Relaxed surfaces of LiCa7Lu2S4BiF16 (I4mm)

Miller indices refer to the conventional cell with roughly a = 3.8 Å, c = 62.0 Å. A slab's termination, or an adsorbate's site, needn't be the most stable one. Unless it was free, the lattice is the bulk crystal's, which may come from another functional.

A (001) slab (1 Bi, 7 Ca, 16 F, 1 Li, 2 Lu and 4 S atoms), relaxed in r2SCAN+rVV10 with the first 21 atoms held:
31
Lattice="3.8197 0 0 0 3.8197 0 0 0 43.8081" pbc="T T F"
Ca 0 0 12.094
F 1.91 0 13.462
F 0 1.91 13.462
Ca 1.91 1.91 14.807
F 1.91 0 16.175
F 0 1.91 16.175
Ca 0 0 17.52
F 1.91 0 18.889
F 0 1.91 18.889
Ca 1.91 1.91 20.234
F 1.91 0 21.602
F 0 1.91 21.602
Ca 0 0 22.948
F 1.91 0 24.297
F 0 1.91 24.297
Lu 1.91 1.91 25.804
S 0 0 26.617
S 1.91 1.91 28.536
Lu 0 0 29.335
F 1.91 0 30.852
F 0 1.91 30.852
Li 0 0 7.651
F 1.91 0 8.035
F 0 1.91 8.035
Ca 1.91 1.91 9.366
F 1.91 0 10.737
F 0 1.91 10.737
Ca 1.91 1.91 32.177
S 0 0 33.408
Bi 0 0 35.908
S 1.91 1.91 36.453

A (1 0 11) slab (4 Bi, 28 Ca, 64 F, 4 Li, 8 Lu and 16 S atoms), relaxed in r2SCAN+rVV10 with the first 53 atoms held:
124
Lattice="3.8197 0 0 -1.9099 37.5049 0 0 0 27.3897" pbc="T T F"
F 0 23.096 11.326
F 1.91 26.413 11.264
S 1.91 9.595 11.419
S 0 12.975 11.399
F 1.91 19.777 11.387
F 0 16.468 11.455
F 1.91 6.415 11.575
Lu 0 0.093 11.911
Ca 0 34.163 11.893
Ca 0 27.527 12.017
Ca 1.91 30.844 11.955
Ca 0 20.892 12.142
Ca 1.91 24.21 12.079
Ca 1.91 17.564 12.197
Lu 1.91 4.089 12.307
Ca 0 7.504 12.31
F 1.91 35.281 12.649
F 0 31.978 12.721
Bi 1.91 11.654 12.811
Li 0 15.046 12.8
F 0 25.343 12.846
F 1.91 28.661 12.784
F 1.91 22.026 12.908
F 1.91 15.398 13.038
F 0 18.707 12.969
F 0 5.346 13.157
S 0 2.357 13.441
S 0 37.202 13.948
F 0 34.211 14.231
F 1.91 30.908 14.303
F 1.91 24.273 14.428
F 0 27.591 14.366
F 0 20.956 14.49
S 1.91 7.455 14.583
S 0 10.835 14.563
F 0 14.328 14.62
F 1.91 17.637 14.552
F 1.91 4.276 14.739
Ca 1.91 28.705 15.119
Ca 0 32.023 15.057
Lu 1.91 35.459 15.075
Ca 1.91 22.07 15.243
Ca 0 25.387 15.181
Ca 0 18.753 15.306
Ca 1.91 15.425 15.361
Lu 1.91 1.949 15.471
Ca 0 5.364 15.475
F 1.91 33.141 15.813
F 1.91 26.521 15.948
F 0 29.838 15.885
Bi 1.91 9.514 15.975
Li 0 12.907 15.964
F 0 23.204 16.01
S 1.91 3.966 7.737
S 0 14.792 7.903
F 1.91 0.982 7.965
S 1.91 11.244 7.965
F 0 31.893 8.031
F 1.91 35.201 7.983
F 0 25.295 8.144
F 1.91 28.592 8.089
F 1.91 21.991 8.195
F 1.91 7.995 8.381
F 0 18.745 8.367
Ca 0 36.314 8.74
Lu 0 2.259 8.784
Ca 1.91 32.995 8.791
Ca 1.91 26.349 8.913
Ca 0 29.674 8.852
Ca 0 9.49 8.999
Ca 1.91 19.717 9.043
Ca 0 23.029 8.973
Bi 1.91 13.49 9.065
Lu 1.91 6.04 9.325
Li 0 17.133 9.51
F 1.91 30.822 9.647
F 0 34.122 9.587
F 1.91 37.392 9.577
F 0 27.52 9.71
F 1.91 24.208 9.765
F 0 7.256 9.887
F 1.91 17.559 9.878
F 0 20.931 9.852
S 0 4.416 10.398
S 1.91 1.823 10.851
F 0 36.345 11.091
F 0 29.748 11.215
F 1.91 33.052 11.154
F 1.91 19.902 16.111
F 1.91 13.268 16.242
F 0 16.574 16.174
F 0 3.209 16.322
S 0 0.213 16.633
S 0 35.058 17.012
F 0 25.493 17.528
F 1.91 28.89 17.5
F 0 32.202 17.485
F 1.91 22.166 17.598
F 1.91 15.535 17.731
F 0 18.838 17.668
F 0 12.217 17.78
F 1.91 2.058 17.952
S 1.91 5.112 18.08
S 0 8.475 18.071
Lu 1.91 33.447 18.055
Ca 0 29.93 18.224
Ca 0 23.241 18.34
Ca 1.91 26.562 18.278
Ca 1.91 19.938 18.417
Ca 0 2.944 18.537
Ca 1.91 13.374 18.53
Ca 0 16.651 18.48
Lu 0 37.099 18.678
F 1.91 31.35 18.914
F 0 27.781 19.044
Li 0 10.979 19.133
F 1.91 24.428 19.128
F 0 21.094 19.207
F 0 14.453 19.342
F 1.91 17.772 19.287
Bi 1.91 7.171 19.473
F 1.91 11.289 19.524
F 0 0.965 19.578
S 1.91 35.445 19.718

A (107) slab (3 Bi, 21 Ca, 48 F, 3 Li, 6 Lu and 12 S atoms), relaxed in r2SCAN+rVV10 with the first 42 atoms held:
93
Lattice="3.8197 0 0 -1.9099 33.823 0 0 0 28.5917" pbc="T T F"
F 0 20.594 11.965
F 0 1.6 12.109
Ca 1.91 30.908 12.245
Ca 1.91 11.824 12.35
S 0 26.25 12.32
F 1.91 7.34 12.5
S 0 17.712 12.804
F 0 32.175 12.79
F 0 13.063 12.883
Ca 0 8.575 13.031
S 1.91 22.933 12.972
F 0 4.093 13.181
Li 0 28.547 13.308
F 1.91 28.937 13.476
F 1.91 9.832 13.572
Ca 1.91 5.328 13.713
F 1.91 19.839 13.72
S 1.91 15.194 13.8
F 1.91 0.845 13.863
Bi 1.91 25.216 13.954
Ca 0 21.046 14.239
F 0 6.585 14.254
Ca 0 2.081 14.395
F 1.91 31.42 14.545
F 1.91 12.308 14.637
F 1.91 3.338 14.936
Lu 1.91 17.691 14.874
Ca 0 32.657 15.077
Lu 0 13.692 15.233
F 0 28.182 15.231
F 0 9.077 15.326
F 0 19.084 15.474
F 0 0.091 15.618
S 0 24.74 15.829
Ca 1.91 29.398 15.754
Ca 1.91 10.314 15.858
F 1.91 5.83 16.008
S 0 16.202 16.313
F 0 30.665 16.299
F 0 11.553 16.392
Ca 0 7.065 16.54
S 1.91 21.423 16.481
F 1.91 16.853 7.444
F 0 12.032 8.292
F 0 14.663 8.513
Lu 0 16.927 8.54
Ca 1.91 13.21 8.803
F 1.91 8.82 8.953
Ca 0 10.001 9.531
S 0 19.297 9.452
F 0 5.606 9.647
F 1.91 22.467 9.873
F 1.91 11.308 10.033
Ca 1.91 6.789 10.222
F 1.91 2.37 10.324
S 1.91 16.475 10.412
F 0 8.087 10.756
Ca 0 22.674 10.833
Ca 0 3.554 10.9
F 1.91 13.737 11.026
F 1.91 32.965 10.989
F 1.91 4.849 11.435
Lu 1.91 19.119 11.359
Ca 1.91 0.308 11.571
F 0 10.611 11.779
F 0 29.808 11.777
Lu 0 15.176 11.94
F 0 2.58 16.674
Li 0 27.071 16.789
F 1.91 27.427 17.011
F 1.91 8.301 17.078
Ca 1.91 3.823 17.226
S 1.91 13.673 17.237
F 1.91 18.29 17.28
Bi 1.91 23.761 17.429
F 0 33.166 17.361
F 0 5.065 17.78
Ca 0 19.578 17.751
Ca 0 0.587 17.896
F 1.91 29.941 18.04
Lu 1.91 15.953 18.141
F 1.91 1.831 18.464
Ca 0 31.189 18.567
F 0 26.658 18.724
F 1.91 32.419 19.149
F 0 16.264 19.235
Ca 1.91 27.976 19.236
S 0 23.107 19.841
F 0 29.17 19.816
S 1.91 19.685 19.941
Li 0 25.805 20.363
F 1.91 26.178 20.655
Bi 1.91 21.793 21.1
